Relaxed structures from a DFT study of cyclo[CCH2CH2CHCHCH2CH2CH] adsorbed on Ir(111) precovered with 3.9 O per nm²

They can include metastable forms and reference structures, such as a clean host or a free molecule. Learned potentials proposed many of the starting structures, and made any amorphous part.

A slab (C8H11Ir96O4), relaxed in rev-vdW-DF2 with the first 64 atoms held:
119
Lattice="10.9144 0 0 -5.4572 9.4522 0 0 0 27.5" pbc="T T F"
Ir 1.364 0.788 6
Ir 4.093 0.788 6
Ir 6.822 0.788 6
Ir 9.55 0.788 6
Ir 0 3.151 6
Ir 2.729 3.151 6
Ir 5.457 3.151 6
Ir 8.186 3.151 6
Ir -1.364 5.514 6
Ir 1.364 5.514 6
Ir 4.093 5.514 6
Ir 6.822 5.514 6
Ir -2.729 7.877 6
Ir 0 7.877 6
Ir 2.729 7.877 6
Ir 5.457 7.877 6
Ir 0 0 8.228
Ir 2.729 0 8.228
Ir 5.457 0 8.228
Ir 8.186 0 8.228
Ir -1.364 2.363 8.228
Ir 1.364 2.363 8.228
Ir 4.093 2.363 8.228
Ir 6.822 2.363 8.228
Ir -2.729 4.726 8.228
Ir 0 4.726 8.228
Ir 2.729 4.726 8.228
Ir 5.457 4.726 8.228
Ir -4.093 7.089 8.228
Ir -1.364 7.089 8.228
Ir 1.364 7.089 8.228
Ir 4.093 7.089 8.228
Ir 0 1.575 10.456
Ir 2.729 1.575 10.456
Ir 5.457 1.575 10.456
Ir 8.186 1.575 10.456
Ir -1.364 3.938 10.456
Ir 1.364 3.938 10.456
Ir 4.093 3.938 10.456
Ir 6.822 3.938 10.456
Ir -2.729 6.301 10.456
Ir 0 6.301 10.456
Ir 2.729 6.301 10.456
Ir 5.457 6.301 10.456
Ir -4.093 8.665 10.456
Ir -1.364 8.665 10.456
Ir 1.364 8.665 10.456
Ir 4.093 8.665 10.456
Ir 1.364 0.788 12.684
Ir 4.093 0.788 12.684
Ir 6.822 0.788 12.684
Ir 9.55 0.788 12.684
Ir 0 3.151 12.684
Ir 2.729 3.151 12.684
Ir 5.457 3.151 12.684
Ir 8.186 3.151 12.684
Ir -1.364 5.514 12.684
Ir 1.364 5.514 12.684
Ir 4.093 5.514 12.684
Ir 6.822 5.514 12.684
Ir -2.729 7.877 12.684
Ir 0 7.877 12.684
Ir 2.729 7.877 12.684
Ir 5.457 7.877 12.684
Ir 0.009 0.006 14.879
Ir 4.083 2.343 14.9
Ir -1.348 2.372 14.915
Ir 1.349 2.356 14.916
Ir 6.846 2.353 14.903
Ir -2.719 4.726 14.924
Ir 0 4.743 14.899
Ir 2.741 4.719 14.898
Ir 5.47 4.746 14.899
Ir -4.081 7.104 14.907
Ir -1.362 7.087 14.908
Ir 1.347 7.076 14.887
Ir 4.095 7.111 14.909
Ir -2.725 9.431 14.924
Ir -0.002 9.449 14.918
Ir 2.739 9.445 14.921
Ir 1.375 8.633 17.045
Ir 2.746 1.573 17.098
Ir 5.476 1.555 17.099
Ir 8.207 1.6 17.112
Ir 4.087 3.942 17.117
Ir 6.827 3.925 17.084
Ir -1.297 3.997 17.137
Ir 1.423 3.969 17.067
Ir -2.742 6.29 17.113
Ir 2.722 6.261 17.059
Ir 5.452 6.298 17.088
Ir 0.007 1.653 17.221
Ir -4.028 8.632 17.213
Ir -1.315 8.644 17.182
Ir 4.056 8.63 17.209
Ir 0.005 6.314 17.388
O 5.46 3.14 18.436
O 1.444 0.836 18.467
O 9.476 0.831 18.478
O 5.469 7.782 18.475
C -1.09 5.14 18.85
C -2.433 5.726 19.134
H 1.218 7.946 19.183
H 7.784 4.886 19.323
C 0.263 7.361 19.261
C -0.864 8.367 19.287
H -0.462 9.37 19.513
H 0.674 4.25 19.721
H -2.83 8.869 19.944
C -0.141 4.934 20.01
C -2.055 8.129 20.193
C -2.675 6.724 20.257
C 0.448 6.321 20.386
H -3.767 6.829 20.36
H 1.525 6.207 20.583
H -0.677 4.473 20.86
H -2.342 6.219 21.185
H -1.727 8.401 21.216
H -0.008 6.709 21.312

A slab (C8H11Ir96O4), relaxed in rev-vdW-DF2 with the first 64 atoms held:
119
Lattice="10.9144 0 0 -5.4572 9.4522 0 0 0 27.5" pbc="T T F"
Ir 1.364 0.788 6
Ir 4.093 0.788 6
Ir 6.822 0.788 6
Ir 9.55 0.788 6
Ir 0 3.151 6
Ir 2.729 3.151 6
Ir 5.457 3.151 6
Ir 8.186 3.151 6
Ir -1.364 5.514 6
Ir 1.364 5.514 6
Ir 4.093 5.514 6
Ir 6.822 5.514 6
Ir -2.729 7.877 6
Ir 0 7.877 6
Ir 2.729 7.877 6
Ir 5.457 7.877 6
Ir 0 0 8.228
Ir 2.729 0 8.228
Ir 5.457 0 8.228
Ir 8.186 0 8.228
Ir -1.364 2.363 8.228
Ir 1.364 2.363 8.228
Ir 4.093 2.363 8.228
Ir 6.822 2.363 8.228
Ir -2.729 4.726 8.228
Ir 0 4.726 8.228
Ir 2.729 4.726 8.228
Ir 5.457 4.726 8.228
Ir -4.093 7.089 8.228
Ir -1.364 7.089 8.228
Ir 1.364 7.089 8.228
Ir 4.093 7.089 8.228
Ir 0 1.575 10.456
Ir 2.729 1.575 10.456
Ir 5.457 1.575 10.456
Ir 8.186 1.575 10.456
Ir -1.364 3.938 10.456
Ir 1.364 3.938 10.456
Ir 4.093 3.938 10.456
Ir 6.822 3.938 10.456
Ir -2.729 6.301 10.456
Ir 0 6.301 10.456
Ir 2.729 6.301 10.456
Ir 5.457 6.301 10.456
Ir -4.093 8.665 10.456
Ir -1.364 8.665 10.456
Ir 1.364 8.665 10.456
Ir 4.093 8.665 10.456
Ir 1.364 0.788 12.684
Ir 4.093 0.788 12.684
Ir 6.822 0.788 12.684
Ir 9.55 0.788 12.684
Ir 0 3.151 12.684
Ir 2.729 3.151 12.684
Ir 5.457 3.151 12.684
Ir 8.186 3.151 12.684
Ir -1.364 5.514 12.684
Ir 1.364 5.514 12.684
Ir 4.093 5.514 12.684
Ir 6.822 5.514 12.684
Ir -2.729 7.877 12.684
Ir 0 7.877 12.684
Ir 2.729 7.877 12.684
Ir 5.457 7.877 12.684
Ir 0.014 0.001 14.918
Ir 5.446 0.026 14.933
Ir 8.178 0.001 14.882
Ir 4.101 2.372 14.894
Ir 6.825 2.354 14.928
Ir 9.538 2.354 14.889
Ir -2.728 4.725 14.929
Ir -0.008 4.721 14.87
Ir 2.729 4.705 14.918
Ir 5.456 4.702 14.902
Ir -1.347 7.079 14.901
Ir 1.367 7.093 14.876
Ir 4.085 7.084 14.915
Ir 6.82 7.078 14.878
Ir -2.722 9.45 14.876
Ir 1.356 2.36 14.957
Ir 2.742 1.556 17.067
Ir -1.385 3.969 17.117
Ir 6.851 3.992 17.127
Ir -2.703 6.275 17.139
Ir 0.027 6.316 17.138
Ir 2.773 6.346 17.135
Ir 5.423 6.292 17.056
Ir -4.071 8.63 17.12
Ir -1.33 8.637 17.106
Ir 4.093 8.596 17.119
Ir 1.332 8.655 17.053
Ir 0.018 1.514 17.191
Ir 8.102 1.542 17.244
Ir 1.404 3.923 17.179
Ir 4.116 3.925 17.154
Ir 5.429 1.595 17.358
O -0.049 3.162 18.421
O 1.417 5.575 18.441
O 9.55 0.671 18.46
O -2.716 7.865 18.455
C 6.885 1.953 18.864
H 3.298 1.43 19.096
C 4.318 1.931 19.194
C 4.054 3.417 19.245
C 7.11 3.398 19.156
H 8.187 3.531 19.377
H 2.987 3.595 19.463
H 1.316 9.427 19.719
H 4.666 5.367 19.826
C 6.573 1.02 20.012
C 4.858 4.33 20.152
C 5.06 1.19 20.33
C 6.366 4.101 20.282
H 6.862 5.07 20.448
H 4.606 0.196 20.454
H 7.208 1.249 20.886
H 6.569 3.506 21.195
H 4.413 4.265 21.165
H 4.907 1.739 21.275

A slab (C8H11Ir96O4), relaxed in rev-vdW-DF2 with the first 64 atoms held:
119
Lattice="10.9144 0 0 -5.4572 9.4522 0 0 0 27.5" pbc="T T F"
Ir 1.364 0.788 6
Ir 4.093 0.788 6
Ir 6.822 0.788 6
Ir 9.55 0.788 6
Ir 0 3.151 6
Ir 2.729 3.151 6
Ir 5.457 3.151 6
Ir 8.186 3.151 6
Ir -1.364 5.514 6
Ir 1.364 5.514 6
Ir 4.093 5.514 6
Ir 6.822 5.514 6
Ir -2.729 7.877 6
Ir 0 7.877 6
Ir 2.729 7.877 6
Ir 5.457 7.877 6
Ir 0 0 8.228
Ir 2.729 0 8.228
Ir 5.457 0 8.228
Ir 8.186 0 8.228
Ir -1.364 2.363 8.228
Ir 1.364 2.363 8.228
Ir 4.093 2.363 8.228
Ir 6.822 2.363 8.228
Ir -2.729 4.726 8.228
Ir 0 4.726 8.228
Ir 2.729 4.726 8.228
Ir 5.457 4.726 8.228
Ir -4.093 7.089 8.228
Ir -1.364 7.089 8.228
Ir 1.364 7.089 8.228
Ir 4.093 7.089 8.228
Ir 0 1.575 10.456
Ir 2.729 1.575 10.456
Ir 5.457 1.575 10.456
Ir 8.186 1.575 10.456
Ir -1.364 3.938 10.456
Ir 1.364 3.938 10.456
Ir 4.093 3.938 10.456
Ir 6.822 3.938 10.456
Ir -2.729 6.301 10.456
Ir 0 6.301 10.456
Ir 2.729 6.301 10.456
Ir 5.457 6.301 10.456
Ir -4.093 8.665 10.456
Ir -1.364 8.665 10.456
Ir 1.364 8.665 10.456
Ir 4.093 8.665 10.456
Ir 1.364 0.788 12.684
Ir 4.093 0.788 12.684
Ir 6.822 0.788 12.684
Ir 9.55 0.788 12.684
Ir 0 3.151 12.684
Ir 2.729 3.151 12.684
Ir 5.457 3.151 12.684
Ir 8.186 3.151 12.684
Ir -1.364 5.514 12.684
Ir 1.364 5.514 12.684
Ir 4.093 5.514 12.684
Ir 6.822 5.514 12.684
Ir -2.729 7.877 12.684
Ir 0 7.877 12.684
Ir 2.729 7.877 12.684
Ir 5.457 7.877 12.684
Ir 0.012 0.001 14.879
Ir 8.182 0 14.885
Ir -1.347 2.368 14.912
Ir 1.353 2.358 14.92
Ir 4.088 2.364 14.925
Ir 6.846 2.358 14.9
Ir -2.725 4.727 14.928
Ir -0.001 4.743 14.9
Ir 2.74 4.719 14.901
Ir 5.47 4.733 14.87
Ir -1.364 7.082 14.913
Ir 1.361 7.066 14.907
Ir 4.099 7.114 14.907
Ir 6.816 7.096 14.923
Ir -2.716 9.437 14.892
Ir -0.009 9.446 14.919
Ir 1.375 8.633 17.039
Ir 5.486 1.544 17.095
Ir 2.747 1.555 17.107
Ir 8.209 1.583 17.114
Ir 6.847 3.91 17.099
Ir -1.31 3.996 17.135
Ir 1.382 3.954 17.072
Ir -2.78 6.303 17.123
Ir 2.743 6.312 17.092
Ir 5.467 6.361 17.13
Ir -4.056 8.626 17.134
Ir 4.079 8.678 17.119
Ir 0.001 1.638 17.221
Ir 4.06 3.901 17.208
Ir -1.323 8.646 17.182
Ir 0.002 6.308 17.375
O 1.424 0.75 18.445
O 5.526 3.1 18.448
O 4.112 5.57 18.448
O 9.49 0.762 18.47
C -1.106 5.143 18.841
C -2.45 5.72 19.142
H 1.203 7.947 19.17
H 7.774 4.877 19.338
C 0.25 7.357 19.25
C -0.877 8.361 19.282
H -0.478 9.364 19.51
H 0.661 4.246 19.697
H -2.861 8.843 19.902
C -0.15 4.933 19.995
C -2.075 8.125 20.181
C -2.669 6.712 20.275
C 0.449 6.315 20.37
H -3.757 6.797 20.422
H 1.529 6.197 20.548
H -0.679 4.469 20.848
H -2.289 6.215 21.189
H -1.768 8.429 21.202
H 0.009 6.7 21.306

A slab (C8H11Ir96O4), relaxed in rev-vdW-DF2 with the first 64 atoms held:
119
Lattice="10.9144 0 0 -5.4572 9.4522 0 0 0 27.5" pbc="T T F"
Ir 1.364 0.788 6
Ir 4.093 0.788 6
Ir 6.822 0.788 6
Ir 9.55 0.788 6
Ir 0 3.151 6
Ir 2.729 3.151 6
Ir 5.457 3.151 6
Ir 8.186 3.151 6
Ir -1.364 5.514 6
Ir 1.364 5.514 6
Ir 4.093 5.514 6
Ir 6.822 5.514 6
Ir -2.729 7.877 6
Ir 0 7.877 6
Ir 2.729 7.877 6
Ir 5.457 7.877 6
Ir 0 0 8.228
Ir 2.729 0 8.228
Ir 5.457 0 8.228
Ir 8.186 0 8.228
Ir -1.364 2.363 8.228
Ir 1.364 2.363 8.228
Ir 4.093 2.363 8.228
Ir 6.822 2.363 8.228
Ir -2.729 4.726 8.228
Ir 0 4.726 8.228
Ir 2.729 4.726 8.228
Ir 5.457 4.726 8.228
Ir -4.093 7.089 8.228
Ir -1.364 7.089 8.228
Ir 1.364 7.089 8.228
Ir 4.093 7.089 8.228
Ir 0 1.575 10.456
Ir 2.729 1.575 10.456
Ir 5.457 1.575 10.456
Ir 8.186 1.575 10.456
Ir -1.364 3.938 10.456
Ir 1.364 3.938 10.456
Ir 4.093 3.938 10.456
Ir 6.822 3.938 10.456
Ir -2.729 6.301 10.456
Ir 0 6.301 10.456
Ir 2.729 6.301 10.456
Ir 5.457 6.301 10.456
Ir -4.093 8.665 10.456
Ir -1.364 8.665 10.456
Ir 1.364 8.665 10.456
Ir 4.093 8.665 10.456
Ir 1.364 0.788 12.684
Ir 4.093 0.788 12.684
Ir 6.822 0.788 12.684
Ir 9.55 0.788 12.684
Ir 0 3.151 12.684
Ir 2.729 3.151 12.684
Ir 5.457 3.151 12.684
Ir 8.186 3.151 12.684
Ir -1.364 5.514 12.684
Ir 1.364 5.514 12.684
Ir 4.093 5.514 12.684
Ir 6.822 5.514 12.684
Ir -2.729 7.877 12.684
Ir 0 7.877 12.684
Ir 2.729 7.877 12.684
Ir 5.457 7.877 12.684
Ir 2.716 0.002 14.922
Ir 8.206 0.007 14.88
Ir 4.113 2.347 14.897
Ir 1.362 2.35 14.875
Ir 6.831 2.385 14.895
Ir 9.538 2.355 14.917
Ir -2.726 4.731 14.927
Ir 0.011 4.717 14.903
Ir 2.723 4.73 14.922
Ir 5.459 4.726 14.921
Ir -1.384 7.079 14.893
Ir 1.376 7.109 14.911
Ir 4.115 7.086 14.886
Ir 6.821 7.08 14.909
Ir -5.451 9.441 14.941
Ir 0.019 9.445 14.899
Ir -1.345 8.669 17.038
Ir -0.027 1.519 17.138
Ir 2.765 1.539 17.125
Ir 5.486 1.585 17.108
Ir 8.18 1.602 17.124
Ir -1.37 3.949 17.124
Ir 4.092 3.9 17.068
Ir -0.003 6.316 17.062
Ir 2.738 6.308 17.09
Ir 4.144 8.662 17.138
Ir 1.371 3.983 17.211
Ir 6.834 3.98 17.152
Ir -2.658 6.326 17.175
Ir 5.461 6.274 17.205
Ir 1.338 8.648 17.219
Ir -4.08 8.65 17.174
O -0.047 3.109 18.443
O 6.822 0.868 18.473
O 2.79 3.1 18.46
O 2.805 7.842 18.457
C 5.69 5.782 19.033
C 6.453 4.536 19.194
C -2.644 7.09 19.21
H -1.662 7.607 19.239
C -3.687 8.195 19.267
H 5.782 3.724 19.538
H -3.205 9.143 19.557
H 8.39 3.885 19.832
H 5.281 8.813 19.938
H 4.213 6.804 20.129
C 7.652 4.635 20.155
C 5.302 6.636 20.183
C 6.011 8.025 20.172
C -2.571 6.011 20.309
H -1.502 5.809 20.484
H 5.512 6.107 21.128
H 7.315 4.309 21.156
H -2.939 6.491 21.235
H -4.569 8.218 21.209

A slab (C8H11Ir96O4), relaxed in rev-vdW-DF2 with the first 64 atoms held:
119
Lattice="10.9144 0 0 -5.4572 9.4522 0 0 0 27.5" pbc="T T F"
Ir 1.364 0.788 6
Ir 4.093 0.788 6
Ir 6.822 0.788 6
Ir 9.55 0.788 6
Ir 0 3.151 6
Ir 2.729 3.151 6
Ir 5.457 3.151 6
Ir 8.186 3.151 6
Ir -1.364 5.514 6
Ir 1.364 5.514 6
Ir 4.093 5.514 6
Ir 6.822 5.514 6
Ir -2.729 7.877 6
Ir 0 7.877 6
Ir 2.729 7.877 6
Ir 5.457 7.877 6
Ir 0 0 8.228
Ir 2.729 0 8.228
Ir 5.457 0 8.228
Ir 8.186 0 8.228
Ir -1.364 2.363 8.228
Ir 1.364 2.363 8.228
Ir 4.093 2.363 8.228
Ir 6.822 2.363 8.228
Ir -2.729 4.726 8.228
Ir 0 4.726 8.228
Ir 2.729 4.726 8.228
Ir 5.457 4.726 8.228
Ir -4.093 7.089 8.228
Ir -1.364 7.089 8.228
Ir 1.364 7.089 8.228
Ir 4.093 7.089 8.228
Ir 0 1.575 10.456
Ir 2.729 1.575 10.456
Ir 5.457 1.575 10.456
Ir 8.186 1.575 10.456
Ir -1.364 3.938 10.456
Ir 1.364 3.938 10.456
Ir 4.093 3.938 10.456
Ir 6.822 3.938 10.456
Ir -2.729 6.301 10.456
Ir 0 6.301 10.456
Ir 2.729 6.301 10.456
Ir 5.457 6.301 10.456
Ir -4.093 8.665 10.456
Ir -1.364 8.665 10.456
Ir 1.364 8.665 10.456
Ir 4.093 8.665 10.456
Ir 1.364 0.788 12.684
Ir 4.093 0.788 12.684
Ir 6.822 0.788 12.684
Ir 9.55 0.788 12.684
Ir 0 3.151 12.684
Ir 2.729 3.151 12.684
Ir 5.457 3.151 12.684
Ir 8.186 3.151 12.684
Ir -1.364 5.514 12.684
Ir 1.364 5.514 12.684
Ir 4.093 5.514 12.684
Ir 6.822 5.514 12.684
Ir -2.729 7.877 12.684
Ir 0 7.877 12.684
Ir 2.729 7.877 12.684
Ir 5.457 7.877 12.684
Ir 0.011 0.004 14.877
Ir -1.359 2.377 14.887
Ir 1.352 2.354 14.91
Ir 4.1 2.368 14.902
Ir 6.847 2.353 14.897
Ir -2.726 4.726 14.92
Ir -0.002 4.743 14.9
Ir 2.739 4.721 14.899
Ir 5.466 4.745 14.906
Ir -1.363 7.084 14.908
Ir 1.36 7.065 14.909
Ir 4.091 7.113 14.908
Ir 6.814 7.082 14.91
Ir -2.729 9.427 14.916
Ir -0.006 9.447 14.921
Ir 2.738 9.444 14.924
Ir 2.696 1.546 17.06
Ir 5.492 1.541 17.094
Ir 0.031 1.63 17.142
Ir 8.225 1.604 17.119
Ir 1.378 3.901 17.065
Ir 6.856 3.901 17.099
Ir -1.307 3.995 17.142
Ir -2.749 6.288 17.112
Ir 2.706 6.281 17.102
Ir 1.379 8.627 17.051
Ir -4.035 8.67 17.13
Ir 4.065 3.877 17.187
Ir 5.492 6.286 17.184
Ir -1.357 8.671 17.171
Ir 4.075 8.682 17.2
Ir -0.003 6.322 17.364
O 5.52 3.076 18.448
O 4.025 5.511 18.448
O 9.569 0.886 18.466
O 5.546 7.916 18.456
C -1.09 5.152 18.84
C -2.438 5.726 19.133
H 1.182 7.997 19.149
C 0.233 7.394 19.231
H 7.786 4.882 19.326
C -0.9 8.39 19.271
H -0.504 9.393 19.506
H 0.69 4.288 19.702
H -2.892 8.848 19.875
C -0.129 4.965 19.994
C -2.099 8.142 20.168
C -2.679 6.723 20.258
C 0.453 6.359 20.356
H -3.77 6.801 20.387
H 1.535 6.258 20.53
H -0.651 4.503 20.852
H -2.309 6.234 21.18
H -1.804 8.452 21.19
H 0.012 6.747 21.291

A slab (Ir96O4), relaxed in rev-vdW-DF2 with the first 64 atoms held:
100
Lattice="10.9144 0 0 -5.4572 9.4522 0 0 0 27.5" pbc="T T F"
Ir 1.364 0.788 6
Ir 4.093 0.788 6
Ir 6.822 0.788 6
Ir 9.55 0.788 6
Ir 0 3.151 6
Ir 2.729 3.151 6
Ir 5.457 3.151 6
Ir 8.186 3.151 6
Ir -1.364 5.514 6
Ir 1.364 5.514 6
Ir 4.093 5.514 6
Ir 6.822 5.514 6
Ir -2.729 7.877 6
Ir 0 7.877 6
Ir 2.729 7.877 6
Ir 5.457 7.877 6
Ir 0 0 8.228
Ir 2.729 0 8.228
Ir 5.457 0 8.228
Ir 8.186 0 8.228
Ir -1.364 2.363 8.228
Ir 1.364 2.363 8.228
Ir 4.093 2.363 8.228
Ir 6.822 2.363 8.228
Ir -2.729 4.726 8.228
Ir 0 4.726 8.228
Ir 2.729 4.726 8.228
Ir 5.457 4.726 8.228
Ir -4.093 7.089 8.228
Ir -1.364 7.089 8.228
Ir 1.364 7.089 8.228
Ir 4.093 7.089 8.228
Ir 0 1.575 10.456
Ir 2.729 1.575 10.456
Ir 5.457 1.575 10.456
Ir 8.186 1.575 10.456
Ir -1.364 3.938 10.456
Ir 1.364 3.938 10.456
Ir 4.093 3.938 10.456
Ir 6.822 3.938 10.456
Ir -2.729 6.301 10.456
Ir 0 6.301 10.456
Ir 2.729 6.301 10.456
Ir 5.457 6.301 10.456
Ir -4.093 8.665 10.456
Ir -1.364 8.665 10.456
Ir 1.364 8.665 10.456
Ir 4.093 8.665 10.456
Ir 1.364 0.788 12.684
Ir 4.093 0.788 12.684
Ir 6.822 0.788 12.684
Ir 9.55 0.788 12.684
Ir 0 3.151 12.684
Ir 2.729 3.151 12.684
Ir 5.457 3.151 12.684
Ir 8.186 3.151 12.684
Ir -1.364 5.514 12.684
Ir 1.364 5.514 12.684
Ir 4.093 5.514 12.684
Ir 6.822 5.514 12.684
Ir -2.729 7.877 12.684
Ir 0 7.877 12.684
Ir 2.729 7.877 12.684
Ir 5.457 7.877 12.684
Ir 0.013 0.008 14.928
Ir 8.191 0.001 14.885
Ir -1.364 2.364 14.884
Ir 1.349 2.369 14.938
Ir 4.091 2.362 14.888
Ir 6.84 2.354 14.901
Ir -2.713 4.736 14.923
Ir -0.003 4.724 14.884
Ir 2.716 4.717 14.908
Ir 5.464 4.726 14.891
Ir -4.087 7.09 14.886
Ir -1.351 7.081 14.905
Ir 1.369 7.088 14.884
Ir 4.087 7.093 14.912
Ir -2.733 9.45 14.884
Ir -0.014 9.441 14.907
Ir 2.784 1.587 17.076
Ir 5.469 1.567 17.074
Ir 4.155 3.903 17.073
Ir 6.846 3.937 17.069
Ir -2.71 6.259 17.14
Ir 0.032 6.318 17.139
Ir 2.787 6.336 17.139
Ir 5.429 6.275 17.061
Ir -4.064 8.647 17.129
Ir 4.096 8.598 17.13
Ir -1.322 8.669 17.142
Ir 1.331 8.684 17.066
Ir 0.067 1.518 17.216
Ir 8.145 1.57 17.15
Ir 1.447 3.915 17.222
Ir -1.412 3.974 17.16
O 9.496 0.718 18.418
O -0.055 3.175 18.415
O 1.423 5.583 18.436
O -2.709 7.86 18.436
